Relaxed structures: R-3m RbHoS2(10-14) on Fm-3m PbS(110)

2 cells of RbHoS2(10-14) on 3 of PbS(110), with [1-210] along [1-10]; the film is strained by +4.5% and +0.1% in the plane and −0.5% along its normal. The learned potential PET-MAD placed the film on the substrate, for up to three pairs of terminations. DFT then relaxed up to 6 Å on each side of the interface, with the rest of the substrate held and the rest of the film rigid, and the same atoms of each slab alone.

The interface (14 Ho, 33 Pb, 14 Rb and 61 S atoms), relaxed in r2SCAN+rVV10:
122
Lattice="4.2033 0 0 0 17.8331 0 0 0 56" pbc="T T F"
Pb 0.002 0.223 7.079
Pb 0.002 6.167 7.079
Pb 0.002 12.112 7.079
S 4.201 2.885 7.154
S 4.201 8.829 7.154
S 4.201 14.773 7.154
S 2.102 0.034 8.929
S 2.102 5.978 8.929
S 2.102 11.923 8.929
Pb 2.099 3.016 8.997
Pb 2.099 8.96 8.997
Pb 2.099 14.905 8.997
Pb 4.202 0.081 11.299
S 0.002 2.871 11.327
Pb 4.202 6.025 11.299
S 0.002 8.815 11.327
Pb 4.202 11.97 11.299
S 0.002 14.759 11.327
S 2.102 0 13.322
Pb 2.102 2.972 13.322
S 2.102 5.944 13.322
Pb 2.102 8.917 13.322
S 2.102 11.889 13.322
Pb 2.102 14.861 13.322
Pb 0 0 15.424
S 0 2.972 15.424
Pb 0 5.944 15.424
S 0 8.917 15.424
Pb 0 11.889 15.424
S 0 14.861 15.424
S 2.102 0 17.526
Pb 2.102 2.972 17.526
S 2.102 5.944 17.526
Pb 2.102 8.917 17.526
S 2.102 11.889 17.526
Pb 2.102 14.861 17.526
Pb 0 0 19.627
S 0 2.972 19.627
Pb 0 5.944 19.627
S 0 8.917 19.627
Pb 0 11.889 19.627
S 0 14.861 19.627
S 2.102 0 21.729
Pb 2.102 2.972 21.729
S 2.102 5.944 21.729
Pb 2.102 8.917 21.729
S 2.102 11.889 21.729
Pb 2.102 14.861 21.729
Pb 4.179 5.987 23.726
S 4.181 8.846 23.703
S 0.026 2.94 23.77
Pb 4.168 12.032 23.805
S 0.022 14.855 23.824
Pb 4.18 17.743 23.802
Pb 2.041 8.941 25.833
Pb 2.078 3.046 25.877
S 2.063 5.966 26.004
S 2.118 11.893 25.973
S 2.046 0.105 26.163
Pb 2.15 14.746 26.525
S 4.146 8.775 27.724
S 0.074 3.156 27.917
Pb 4.081 6.031 27.883
Pb 4.034 0.503 28
Pb 4.064 11.542 27.967
S 0.095 14.52 28.357
S 2.35 11.256 30.378
S 2.38 1.749 30.637
Ho 0.281 3.525 30.792
Rb 0.475 8.328 30.805
S 2.389 5.454 30.897
Ho 0.277 13.059 30.918
Rb 0.306 17.028 31.038
S 2.368 14.713 31.285
S 0.285 3.727 33.519
S 0.278 12.678 33.589
Ho 2.391 5.544 33.732
Rb 2.396 10.077 33.724
Rb 2.388 1.104 33.845
Ho 2.381 14.508 33.897
S 0.286 7.385 33.996
S 0.28 16.335 34.121
S 2.385 5.494 36.546
S 2.385 14.41 36.546
Rb 0.282 2.906 36.781
Ho 0.282 7.362 36.778
Rb 0.282 11.823 36.781
Ho 0.282 16.279 36.778
S 2.382 0.316 37.014
S 2.382 9.233 37.014
S 0.283 7.311 39.502
S 0.283 16.227 39.502
Ho 2.384 0.263 39.734
Rb 2.384 4.723 39.738
Ho 2.384 9.179 39.734
Rb 2.384 13.64 39.738
S 0.281 2.133 39.971
S 0.281 11.05 39.971
S 2.385 0.211 42.459
S 2.385 9.127 42.459
Ho 0.282 2.079 42.691
Rb 0.282 6.54 42.694
Ho 0.282 10.996 42.691
Rb 0.282 15.456 42.694
S 2.382 3.95 42.928
S 2.382 12.867 42.928
S 0.282 2.044 45.468
S 0.282 10.961 45.468
Ho 2.383 3.86 45.686
Rb 2.385 8.395 45.687
Ho 2.383 12.776 45.686
Rb 2.385 17.312 45.687
S 0.279 5.745 45.8
S 0.279 14.661 45.8
S 2.384 3.959 48.428
Ho 0.279 5.855 48.419
S 2.384 12.876 48.428
Ho 0.279 14.771 48.419
S 2.382 7.54 48.842
S 2.382 16.457 48.842
Rb 0.285 1.332 48.875
Rb 0.285 10.249 48.875

The strained slab of R-3m RbHoS2(10-14) alone (14 Ho, 14 Rb and 28 S atoms), relaxed in r2SCAN+rVV10:
56
Lattice="4.2033 0 0 0 17.8331 0 0 0 32" pbc="T T F"
S 2.386 1.96 6.935
Rb 0.285 8.143 6.879
S 2.386 10.876 6.934
Rb 0.284 17.059 6.878
S 2.386 5.51 7.342
S 2.386 14.426 7.342
Ho 0.284 3.635 7.356
Ho 0.283 12.551 7.356
S 0.285 3.742 9.948
S 0.284 12.659 9.948
Rb 2.388 1.077 10.073
Ho 2.387 5.611 10.068
Rb 2.385 9.992 10.071
Ho 2.385 14.528 10.068
S 0.284 7.409 10.283
S 0.285 16.326 10.283
S 2.388 5.513 12.807
S 2.388 14.43 12.807
Rb 0.285 2.925 13.042
Ho 0.285 7.382 13.039
Rb 0.285 11.842 13.042
Ho 0.285 16.298 13.039
S 2.385 0.336 13.276
S 2.385 9.252 13.276
S 0.286 7.33 15.764
S 0.286 16.247 15.764
Ho 2.387 0.282 15.996
Rb 2.387 4.742 15.999
Ho 2.387 9.198 15.996
Rb 2.387 13.659 15.999
S 0.284 2.152 16.233
S 0.284 11.069 16.233
S 2.388 0.23 18.72
S 2.388 9.147 18.72
Ho 0.285 2.099 18.952
Rb 0.285 6.559 18.956
Ho 0.285 11.015 18.952
Rb 0.285 15.476 18.956
S 2.385 3.969 19.189
S 2.385 12.886 19.189
S 0.285 2.063 21.729
S 0.285 10.98 21.729
Ho 2.386 3.879 21.948
Rb 2.388 8.415 21.949
Ho 2.386 12.796 21.948
Rb 2.388 17.331 21.949
S 0.283 5.764 22.061
S 0.283 14.681 22.061
S 2.387 3.979 24.689
Ho 0.282 5.874 24.681
S 2.387 12.895 24.689
Ho 0.282 14.791 24.681
Rb 0.288 1.352 25.137
S 2.385 7.56 25.103
Rb 0.288 10.268 25.137
S 2.385 16.476 25.103
